Relaxed structures: InAs0.5Sb0.5/In0.5Ga0.5As0.5Sb0.5 on GaSb(001)

Each layer is strained to the substrate's lattice, and an alloy is one quasirandom cell.

A superlattice of the two layers (As26Ga12In36Sb22), relaxed in r2SCAN:
96
Lattice="8.6394 0 0 0 8.6394 0 0 0 37.7578" pbc="T T T"
In 8.534 4.26 0.838
In 4.417 4.386 0.864
In 4.305 8.6 0.934
In 0.008 0.044 0.965
As 2.157 0.031 2.494
As 6.476 0.008 2.467
Sb 2.143 4.293 2.484
As 6.49 4.309 2.484
In 6.469 2.149 4.037
In 6.546 6.485 3.982
In 2.066 6.58 4.077
In 2.174 2.066 4.165
As 4.361 2.108 5.648
As 8.602 2.127 5.619
As 8.594 6.521 5.637
Sb 4.338 6.504 5.686
In 8.631 4.32 7.106
In 8.559 0.011 7.217
In 4.316 4.191 7.239
In 4.423 0.103 7.354
Sb 2.128 0.04 8.935
As 6.536 0.055 8.907
Sb 2.111 4.267 8.924
Sb 6.518 4.289 8.92
In 6.488 6.6 10.481
In 6.579 2.063 10.61
In 2.171 6.47 10.613
In 2.043 2.155 10.744
Sb 4.356 2.115 12.303
As 8.585 2.108 12.314
Sb 4.376 6.535 12.3
Sb 8.6 6.51 12.293
In 8.539 4.215 13.877
In 8.632 0.085 14.004
In 4.455 4.324 13.972
In 4.327 0.008 14.128
Sb 2.15 4.293 15.529
As 2.117 0.043 15.586
As 6.525 0.037 15.615
As 6.526 4.272 15.576
In 6.582 6.459 17.06
In 2.062 6.565 17.136
In 2.167 2.092 17.241
In 6.487 2.17 17.2
As 0.005 2.225 18.748
As 8.622 6.416 18.735
Sb 4.346 6.51 18.74
As 4.328 2.128 18.77
Ga 4.259 4.224 20.111
Ga 0.069 4.324 20.092
In 8.61 0 20.222
Ga 4.351 0.096 20.217
As 2.169 4.318 21.458
Sb 6.478 4.245 21.597
As 2.282 8.634 21.577
As 6.359 0.077 21.688
In 2.187 2.191 23.031
Ga 6.444 2.077 23.119
In 2.275 6.442 23.078
In 6.365 6.552 23.225
Sb 8.565 2.108 24.653
Sb 4.39 2.236 24.751
As 4.275 6.415 24.825
Sb 0.046 6.528 24.764
Ga 4.349 4.413 26.264
In 8.593 4.279 26.375
In 4.26 8.568 26.374
In 0.088 0.047 26.519
Sb 2.288 4.24 27.889
As 2.221 0.069 28.04
Sb 6.336 4.36 28.013
Sb 6.445 8.606 28.133
Ga 2.313 2.093 29.441
Ga 6.32 2.193 29.544
In 2.193 6.525 29.535
Ga 6.44 6.446 29.658
Sb 0.029 2.245 30.848
As 4.282 2.14 30.979
As 8.566 6.4 30.966
As 4.388 6.498 31.066
Ga 4.253 4.307 32.321
Ga 4.33 0.015 32.394
Ga 0.074 4.394 32.389
In 8.606 8.579 32.46
As 2.192 4.368 33.719
Sb 6.452 4.253 33.83
As 2.28 8.6 33.791
As 6.341 0.06 33.87
In 2.189 2.181 35.221
Ga 6.423 2.054 35.308
In 2.292 6.466 35.368
In 6.341 6.57 35.441
Sb 8.551 2.104 36.841
Sb 4.383 2.154 36.945
Sb 0.012 6.513 36.99
As 4.302 6.508 37.082
